Relaxed structures from a DFT study of CH3C(CH)C(CH2)CH3 adsorbed on Ru/Si-terminated CsCl-type RuSi(110)

They can include metastable forms and reference structures, such as a clean host or a free molecule. Learned potentials proposed many of the starting structures, and made any amorphous part.

A slab (C6H9Ru32Si32), relaxed in rev-vdW-DF2 with the first 32 atoms held:
79
Lattice="10.1525 0 0 -3.3842 9.5719 0 0 0 25" pbc="T T F"
Ru 0.846 1.196 6
Si 3.384 1.196 6
Ru 5.922 1.196 6
Si 8.46 1.196 6
Si 0 3.59 6
Ru 2.538 3.59 6
Si 5.076 3.59 6
Ru 7.614 3.59 6
Ru -0.846 5.982 6
Si 1.692 5.982 6
Ru 4.23 5.982 6
Si 6.768 5.982 6
Si -1.692 8.375 6
Ru 0.846 8.375 6
Si 3.384 8.375 6
Ru 5.922 8.375 6
Si 0 0 8.072
Ru 2.538 0 8.072
Si 5.076 0 8.072
Ru 7.614 0 8.072
Ru -0.846 2.393 8.072
Si 1.692 2.393 8.072
Ru 4.23 2.393 8.072
Si 6.768 2.393 8.072
Si -1.692 4.786 8.072
Ru 0.846 4.786 8.072
Si 3.384 4.786 8.072
Ru 5.922 4.786 8.072
Ru -2.538 7.179 8.072
Si 0 7.179 8.072
Ru 2.538 7.179 8.072
Si 5.076 7.179 8.072
Ru 0.824 1.206 10.109
Ru 5.923 1.2 10.075
Ru 2.502 3.616 10.116
Ru 7.656 3.579 10.14
Ru -0.808 5.967 10.11
Ru 4.217 5.991 10.072
Ru 0.845 8.385 10.078
Ru 5.92 8.38 10.092
Si 3.39 1.18 10.174
Si 8.471 1.192 10.2
Si 5.07 3.59 10.158
Si 1.701 5.995 10.189
Si 6.769 5.986 10.184
Si -1.694 8.37 10.175
Si 3.388 8.386 10.159
Si -0.012 3.601 10.254
Ru 7.595 0.009 12.122
Si 1.749 2.33 12.147
Ru 4.233 2.387 12.106
Ru 5.873 4.787 12.095
Ru -2.529 7.174 12.127
Ru 2.554 7.229 12.105
Ru -0.846 9.534 12.127
Si 6.748 2.368 12.158
Si 3.393 4.799 12.245
Si -0.006 7.156 12.204
Si 5.056 0.003 12.283
Ru -0.737 2.393 12.272
Ru 0.892 4.795 12.294
Si 5.091 7.176 12.271
Si 6.758 9.551 12.303
Si 8.372 4.821 12.528
C 8.52 3.596 13.965
H 7.607 3.208 14.434
C -0.413 3.09 14.474
C 0.795 3.966 14.49
C 0.62 5.372 14.454
H -0.368 5.794 14.654
H 2.348 2.435 14.8
H 1.456 5.997 14.784
H 2.886 4.111 15.032
C 2.037 3.426 15.163
H 0.403 1.308 15.435
H 8.782 1.366 15.36
C -0.467 1.974 15.5
H 1.838 3.336 16.245
H -0.485 2.401 16.52

A slab (C6H9Ru32Si32), relaxed in rev-vdW-DF2 with the first 32 atoms held:
79
Lattice="10.1525 0 0 -3.3842 9.5719 0 0 0 25" pbc="T T F"
Ru 0.846 1.196 6
Si 3.384 1.196 6
Ru 5.922 1.196 6
Si 8.46 1.196 6
Si 0 3.59 6
Ru 2.538 3.59 6
Si 5.076 3.59 6
Ru 7.614 3.59 6
Ru -0.846 5.982 6
Si 1.692 5.982 6
Ru 4.23 5.982 6
Si 6.768 5.982 6
Si -1.692 8.375 6
Ru 0.846 8.375 6
Si 3.384 8.375 6
Ru 5.922 8.375 6
Si 0 0 8.072
Ru 2.538 0 8.072
Si 5.076 0 8.072
Ru 7.614 0 8.072
Ru -0.846 2.393 8.072
Si 1.692 2.393 8.072
Ru 4.23 2.393 8.072
Si 6.768 2.393 8.072
Si -1.692 4.786 8.072
Ru 0.846 4.786 8.072
Si 3.384 4.786 8.072
Ru 5.922 4.786 8.072
Ru -2.538 7.179 8.072
Si 0 7.179 8.072
Ru 2.538 7.179 8.072
Si 5.076 7.179 8.072
Ru 0.853 1.209 10.076
Ru 2.532 3.607 10.069
Ru -0.84 5.987 10.075
Ru 4.236 5.99 10.089
Ru 0.858 8.391 10.082
Ru 5.925 8.376 10.075
Si 3.368 1.187 10.153
Ru 5.952 1.21 10.154
Si 8.465 1.181 10.182
Si -0.004 3.579 10.196
Si 5.026 3.605 10.177
Ru 7.621 3.591 10.191
Si 1.691 5.987 10.161
Si 6.76 5.98 10.192
Si -1.687 8.37 10.16
Si 3.39 8.372 10.191
Ru 4.127 2.357 12.105
Ru 0.862 4.798 12.102
Ru -2.517 7.176 12.1
Ru 2.507 7.185 12.118
Ru -0.842 9.558 12.118
Ru -0.736 2.282 12.183
Si 6.51 2.511 12.215
Ru 5.857 4.833 12.189
Si 5.06 7.192 12.25
Si -3.311 9.519 12.25
Si 1.685 9.546 12.236
Ru 4.354 9.496 12.159
Si 1.672 2.382 12.303
Si -1.648 4.806 12.349
Si 3.37 4.773 12.272
Si -0.005 7.182 12.262
C 7.673 1.896 13.513
H 7.567 0.866 13.986
C 6.643 4.529 14.241
C 8.511 2.783 14.253
C 8.14 4.255 14.254
H 6.053 3.743 14.74
H 6.431 5.509 14.691
H -0.147 5.015 15.108
H -1.487 6.174 15.106
C -1.237 5.111 15.245
H 9.537 1.169 15.257
C 9.338 2.241 15.396
H 0.151 2.755 15.492
H 8.796 2.379 16.35
H -1.488 4.838 16.286

A slab (C6H9Ru32Si32), relaxed in rev-vdW-DF2 with the first 32 atoms held:
79
Lattice="10.1525 0 0 -3.3842 9.5719 0 0 0 25" pbc="T T F"
Ru 0.846 1.196 6
Si 3.384 1.196 6
Ru 5.922 1.196 6
Si 8.46 1.196 6
Si 0 3.59 6
Ru 2.538 3.59 6
Si 5.076 3.59 6
Ru 7.614 3.59 6
Ru -0.846 5.982 6
Si 1.692 5.982 6
Ru 4.23 5.982 6
Si 6.768 5.982 6
Si -1.692 8.375 6
Ru 0.846 8.375 6
Si 3.384 8.375 6
Ru 5.922 8.375 6
Si 0 0 8.072
Ru 2.538 0 8.072
Si 5.076 0 8.072
Ru 7.614 0 8.072
Ru -0.846 2.393 8.072
Si 1.692 2.393 8.072
Ru 4.23 2.393 8.072
Si 6.768 2.393 8.072
Si -1.692 4.786 8.072
Ru 0.846 4.786 8.072
Si 3.384 4.786 8.072
Ru 5.922 4.786 8.072
Ru -2.538 7.179 8.072
Si 0 7.179 8.072
Ru 2.538 7.179 8.072
Si 5.076 7.179 8.072
Ru 0.84 1.208 10.061
Ru 5.97 1.172 10.13
Ru 2.537 3.598 10.088
Ru 7.617 3.594 10.076
Ru -0.84 5.988 10.066
Ru 4.205 6 10.118
Ru 5.897 8.397 10.118
Si 3.379 1.205 10.178
Si 8.469 1.221 10.181
Si 0.01 3.606 10.154
Si 5.078 3.581 10.172
Si 1.708 5.982 10.191
Si 6.774 5.964 10.171
Si -1.698 8.375 10.157
Ru 0.886 8.376 10.167
Si 3.393 8.392 10.278
Ru 2.448 0.024 12.1
Ru 4.229 2.397 12.12
Ru -0.809 2.453 12.097
Ru 5.929 4.737 12.121
Ru 0.838 4.811 12.117
Si -0.037 7.14 12.141
Ru 7.618 7.153 12.103
Si -0.001 0.008 12.197
Si 6.78 2.365 12.235
Si 5.124 7.087 12.177
Ru 7.692 0.023 12.305
Si 1.712 2.417 12.282
Si 3.373 4.782 12.316
Si 8.436 4.779 12.294
Ru 2.663 7.206 12.297
Si 4.94 0.035 12.441
C 1.621 8.385 13.903
H 0.74 7.943 14.386
C 2.895 8.133 14.447
C 5.2 9.194 14.388
C 3.797 9.342 14.448
H 5.659 8.205 14.457
H 9.205 0.428 14.792
H 5.639 1.261 14.93
H 7.317 1.804 15.201
C 6.638 0.94 15.257
H 2.359 6.318 15.5
H 4.103 6.675 15.513
C 3.101 7.126 15.556
H 6.561 0.637 16.317
H 3.009 7.627 16.538

A slab (C6H9Ru32Si32), relaxed in rev-vdW-DF2 with the first 32 atoms held:
79
Lattice="10.1525 0 0 -3.3842 9.5719 0 0 0 25" pbc="T T F"
Ru 0.846 1.196 6
Si 3.384 1.196 6
Ru 5.922 1.196 6
Si 8.46 1.196 6
Si 0 3.59 6
Ru 2.538 3.59 6
Si 5.076 3.59 6
Ru 7.614 3.59 6
Ru -0.846 5.982 6
Si 1.692 5.982 6
Ru 4.23 5.982 6
Si 6.768 5.982 6
Si -1.692 8.375 6
Ru 0.846 8.375 6
Si 3.384 8.375 6
Ru 5.922 8.375 6
Si 0 0 8.072
Ru 2.538 0 8.072
Si 5.076 0 8.072
Ru 7.614 0 8.072
Ru -0.846 2.393 8.072
Si 1.692 2.393 8.072
Ru 4.23 2.393 8.072
Si 6.768 2.393 8.072
Si -1.692 4.786 8.072
Ru 0.846 4.786 8.072
Si 3.384 4.786 8.072
Ru 5.922 4.786 8.072
Ru -2.538 7.179 8.072
Si 0 7.179 8.072
Ru 2.538 7.179 8.072
Si 5.076 7.179 8.072
Ru 0.821 1.227 10.11
Si 3.36 1.194 10.148
Ru 2.528 3.616 10.078
Ru -0.846 5.98 10.068
Ru 4.266 5.969 10.123
Ru 0.849 8.382 10.078
Ru 5.925 8.373 10.089
Ru 5.951 1.186 10.16
Si 8.466 1.191 10.192
Si 0.009 3.588 10.187
Si 5.035 3.604 10.187
Ru 7.601 3.569 10.157
Si 1.696 5.988 10.164
Si 6.769 5.993 10.185
Si -1.692 8.375 10.167
Si 3.397 8.367 10.187
Ru 2.534 0.008 12.113
Ru 4.115 2.366 12.103
Si -1.645 4.812 12.111
Ru 0.84 4.81 12.12
Ru -2.497 7.169 12.118
Ru 2.521 7.187 12.112
Ru -0.804 2.352 12.244
Si 6.502 2.456 12.198
Ru 5.931 4.812 12.213
Si 1.657 9.535 12.226
Ru 4.387 9.486 12.173
Si 3.37 4.778 12.254
Si 0.011 7.203 12.288
Si 5.08 7.164 12.296
Si -3.301 9.535 12.252
Si 1.642 2.381 12.362
C 7.612 1.774 13.513
H 7.49 0.699 13.929
C 8.374 2.592 14.414
C 6.546 4.325 14.519
H 5.77 3.555 14.566
C 7.883 3.929 14.724
H 6.266 5.3 14.925
H -0.307 4.809 15.024
H 9.575 0.934 15.121
H -1.679 5.922 15.299
C 9.31 1.955 15.427
C -1.336 4.883 15.411
H 0.092 2.52 15.543
H 8.822 1.911 16.418
H -1.308 4.653 16.491

A slab (C6H9Ru32Si32), relaxed in rev-vdW-DF2 with the first 32 atoms held:
79
Lattice="10.1525 0 0 -3.3842 9.5719 0 0 0 25" pbc="T T F"
Ru 0.846 1.196 6
Si 3.384 1.196 6
Ru 5.922 1.196 6
Si 8.46 1.196 6
Si 0 3.59 6
Ru 2.538 3.59 6
Si 5.076 3.59 6
Ru 7.614 3.59 6
Ru -0.846 5.982 6
Si 1.692 5.982 6
Ru 4.23 5.982 6
Si 6.768 5.982 6
Si -1.692 8.375 6
Ru 0.846 8.375 6
Si 3.384 8.375 6
Ru 5.922 8.375 6
Si 0 0 8.072
Ru 2.538 0 8.072
Si 5.076 0 8.072
Ru 7.614 0 8.072
Ru -0.846 2.393 8.072
Si 1.692 2.393 8.072
Ru 4.23 2.393 8.072
Si 6.768 2.393 8.072
Si -1.692 4.786 8.072
Ru 0.846 4.786 8.072
Si 3.384 4.786 8.072
Ru 5.922 4.786 8.072
Ru -2.538 7.179 8.072
Si 0 7.179 8.072
Ru 2.538 7.179 8.072
Si 5.076 7.179 8.072
Ru 0.852 1.2 10.077
Ru 5.926 1.198 10.083
Si -0.031 3.581 10.144
Ru 2.556 3.577 10.14
Ru 7.592 3.624 10.106
Ru -0.852 6.016 10.077
Ru 5.922 8.374 10.067
Si 3.401 1.186 10.197
Si 8.46 1.196 10.162
Si 5.084 3.585 10.198
Si 1.652 5.992 10.196
Ru 4.197 5.981 10.168
Si 6.782 5.98 10.191
Ru 0.916 8.347 10.154
Si -1.688 8.379 10.165
Si 3.398 8.399 10.168
Ru 9.294 2.385 12.109
Ru 0.712 4.746 12.096
Si 3.099 4.794 12.149
Ru -2.55 7.216 12.121
Si 5.13 7.191 12.123
Ru -0.86 9.567 12.112
Ru 4.25 9.564 12.104
Si 1.655 2.339 12.24
Ru 4.368 2.319 12.159
Ru 5.96 4.754 12.23
Si 0.012 0.029 12.293
Si 6.837 2.368 12.266
Si -0.017 7.168 12.266
Ru 2.559 7.158 12.309
Si 1.688 9.552 12.302
Si 8.394 4.77 12.364
C 4.205 4.297 13.544
H 4.244 3.284 14.042
C 4.755 5.354 14.309
C 3.991 6.656 14.406
C 2.568 6.667 14.484
H 2.044 5.713 14.603
H 5.749 7.92 14.792
H 4.18 8.752 14.935
H 2.109 7.506 15.013
C 4.702 7.799 15.105
H 6.12 4.067 15.375
C 5.668 5.061 15.484
H 6.483 5.793 15.565
H 4.694 7.595 16.191
H 5.096 5.094 16.43
